Relaxed crystal structures

MgAl2Si2C4 (P-3m1), relaxed in r2SCAN:
{"group": "P-3m1", "cell": {"a": 3.237, "c": 10.744}, "sites": [["Mg", "1a", 0, 0, 0], ["C", "2d", "1/3", "2/3", 0.1476], ["Si", "2d", "2/3", "1/3", 0.2099], ["C", "2d", "2/3", "1/3", 0.382], ["Al", "2d", "1/3", "2/3", 0.4131]]}

AlSi3C4H (P-3m1), relaxed in r2SCAN:
{"group": "P-3m1", "cell": {"a": 3.173, "c": 21.565}, "sites": [["Al", "2d", "2/3", "1/3", 0.043], ["C", "2d", "1/3", "2/3", 0.06], ["Si", "2d", "1/3", "2/3", 0.1461], ["C", "2d", "2/3", "1/3", 0.1752], ["Si", "2d", "2/3", "1/3", 0.263], ["C", "2d", "1/3", "2/3", 0.2917], ["Si", "2d", "1/3", "2/3", 0.3797], ["C", "2d", "2/3", "1/3", 0.4065], ["H", "2d", "2/3", "1/3", 0.4576]]}

Be3Al2Si5C8 (R3m), relaxed in r2SCAN:
{"group": "R3m", "cell": {"a": 3.129, "c": 61.499}, "sites": [["C", "3a", 0, 0, 0], ["Al", "3a", 0, 0, 0.3399], ["Be", "3a", 0, 0, 0.0311], ["C", "3a", 0, 0, 0.3748], ["Be", "3a", 0, 0, 0.7182], ["Be", "3a", 0, 0, 0.4049], ["C", "3a", 0, 0, 0.7485], ["Al", "3a", 0, 0, 0.0981], ["C", "3a", 0, 0, 0.1298], ["Si", "3a", 0, 0, 0.473], ["C", "3a", 0, 0, 0.5038], ["Si", "3a", 0, 0, 0.8471], ["C", "3a", 0, 0, 0.8779], ["Si", "3a", 0, 0, 0.2212], ["C", "3a", 0, 0, 0.252], ["Si", "3a", 0, 0, 0.5954], ["C", "3a", 0, 0, 0.6261], ["Si", "3a", 0, 0, 0.9697]]}

Be5Si5C6N2 (P3m1), relaxed in r2SCAN:
{"group": "P3m1", "cell": {"a": 3.041, "c": 19.495}, "sites": [["N", "1a", 0, 0, 0], ["Be", "1b", "1/3", "2/3", 0.0214], ["Be", "1a", 0, 0, 0.0886], ["C", "1b", "1/3", "2/3", 0.1187], ["Be", "1c", "2/3", "1/3", 0.1516], ["Be", "1b", "1/3", "2/3", 0.2172], ["C", "1c", "2/3", "1/3", 0.2478], ["Be", "1a", 0, 0, 0.2779], ["N", "1a", 0, 0, 0.3703], ["Si", "1c", "2/3", "1/3", 0.3927], ["C", "1c", "2/3", "1/3", 0.4885], ["Si", "1b", "1/3", "2/3", 0.5224], ["C", "1b", "1/3", "2/3", 0.6186], ["Si", "1c", "2/3", "1/3", 0.6521], ["C", "1c", "2/3", "1/3", 0.7484], ["Si", "1b", "1/3", "2/3", 0.7817], ["C", "1b", "1/3", "2/3", 0.8777], ["Si", "1a", 0, 0, 0.9112]]}

Be3Al2Si5C8 (R3m), relaxed in LDA:
{"group": "R3m", "cell": {"a": 3.104, "c": 61.036}, "sites": [["C", "3a", 0, 0, 0], ["Al", "3a", 0, 0, 0.3393], ["Be", "3a", 0, 0, 0.0307], ["C", "3a", 0, 0, 0.3744], ["Be", "3a", 0, 0, 0.7176], ["Be", "3a", 0, 0, 0.4043], ["C", "3a", 0, 0, 0.7479], ["Al", "3a", 0, 0, 0.0975], ["C", "3a", 0, 0, 0.1294], ["Si", "3a", 0, 0, 0.8058], ["C", "3a", 0, 0, 0.8368], ["Si", "3a", 0, 0, 0.1801], ["C", "3a", 0, 0, 0.2111], ["Si", "3a", 0, 0, 0.8877], ["C", "3a", 0, 0, 0.9187], ["Si", "3a", 0, 0, 0.262], ["C", "3a", 0, 0, 0.293], ["Si", "3a", 0, 0, 0.9697]]}

Be3Al2Si5C8 (P3m1), relaxed in LDA:
{"group": "P3m1", "cell": {"a": 3.075, "c": 20.725}, "sites": [["C", "1a", 0, 0, 0], ["Be", "1b", "1/3", "2/3", 0.0002], ["Si", "1a", 0, 0, 0.0875], ["C", "1b", "1/3", "2/3", 0.1182], ["Si", "1b", "1/3", "2/3", 0.2089], ["C", "1a", 0, 0, 0.239], ["Si", "1a", 0, 0, 0.3297], ["C", "1c", "2/3", "1/3", 0.3589], ["Al", "1c", "2/3", "1/3", 0.4523], ["C", "1a", 0, 0, 0.5011], ["Be", "1b", "1/3", "2/3", 0.5309], ["Be", "1a", 0, 0, 0.5898], ["C", "1b", "1/3", "2/3", 0.6196], ["Al", "1c", "2/3", "1/3", 0.6685], ["C", "1c", "2/3", "1/3", 0.7618], ["Si", "1b", "1/3", "2/3", 0.7911], ["C", "1b", "1/3", "2/3", 0.8816], ["Si", "1a", 0, 0, 0.9125]]}

Be3Al2Si5C8 (P3m1), no spin, relaxed in r2SCAN:
{"group": "P3m1", "cell": {"a": 3.1, "c": 20.861}, "sites": [["C", "1a", 0, 0, 0], ["Be", "1b", "1/3", "2/3", 0.0001], ["Si", "1a", 0, 0, 0.0873], ["C", "1b", "1/3", "2/3", 0.1181], ["Si", "1b", "1/3", "2/3", 0.2088], ["C", "1a", 0, 0, 0.2389], ["Si", "1a", 0, 0, 0.3295], ["C", "1c", "2/3", "1/3", 0.3588], ["Al", "1c", "2/3", "1/3", 0.4521], ["C", "1a", 0, 0, 0.5007], ["Be", "1b", "1/3", "2/3", 0.5308], ["Be", "1a", 0, 0, 0.5899], ["C", "1b", "1/3", "2/3", 0.62], ["Al", "1c", "2/3", "1/3", 0.6687], ["C", "1c", "2/3", "1/3", 0.7619], ["Si", "1b", "1/3", "2/3", 0.7913], ["C", "1b", "1/3", "2/3", 0.8817], ["Si", "1a", 0, 0, 0.9127]]}

Be3Al2Si5C8 (R3m), relaxed in LDA:
{"group": "R3m", "cell": {"a": 3.074, "c": 62.237}, "sites": [["C", "3a", 0, 0, 0], ["Be", "3a", 0, 0, 0.6667], ["Si", "3a", 0, 0, 0.0291], ["C", "3a", 0, 0, 0.7061], ["Si", "3a", 0, 0, 0.7363], ["C", "3a", 0, 0, 0.0796], ["Si", "3a", 0, 0, 0.1099], ["C", "3a", 0, 0, 0.7864], ["Al", "3a", 0, 0, 0.8175], ["C", "3a", 0, 0, 0.167], ["Be", "3a", 0, 0, 0.5103], ["Be", "3a", 0, 0, 0.1966], ["C", "3a", 0, 0, 0.5398], ["Al", "3a", 0, 0, 0.8895], ["C", "3a", 0, 0, 0.9205], ["Si", "3a", 0, 0, 0.597], ["C", "3a", 0, 0, 0.6272], ["Si", "3a", 0, 0, 0.9709]]}

Be3Al2Si5C8 (P3m1), relaxed in r2SCAN:
{"group": "P3m1", "cell": {"a": 3.1, "c": 20.861}, "sites": [["C", "1a", 0, 0, 0], ["Be", "1b", "1/3", "2/3", 0.0001], ["Si", "1a", 0, 0, 0.0873], ["C", "1b", "1/3", "2/3", 0.1181], ["Si", "1b", "1/3", "2/3", 0.2088], ["C", "1a", 0, 0, 0.2389], ["Si", "1a", 0, 0, 0.3295], ["C", "1c", "2/3", "1/3", 0.3588], ["Al", "1c", "2/3", "1/3", 0.4521], ["C", "1a", 0, 0, 0.5007], ["Be", "1b", "1/3", "2/3", 0.5308], ["Be", "1a", 0, 0, 0.5899], ["C", "1b", "1/3", "2/3", 0.62], ["Al", "1c", "2/3", "1/3", 0.6687], ["C", "1c", "2/3", "1/3", 0.7619], ["Si", "1b", "1/3", "2/3", 0.7913], ["C", "1b", "1/3", "2/3", 0.8817], ["Si", "1a", 0, 0, 0.9127]]}
